Relaxed crystal structures

ScSiTe3 (P-31m), relaxed in r2SCAN+rVV10:
{"group": "P-31m", "cell": {"a": 7.023, "c": 7.161}, "sites": [["Sc", "2c", "1/3", "2/3", 0], ["Si", "2e", 0, 0, 0.1596], ["Te", "6k", 0.3433, 0, 0.2591]]}
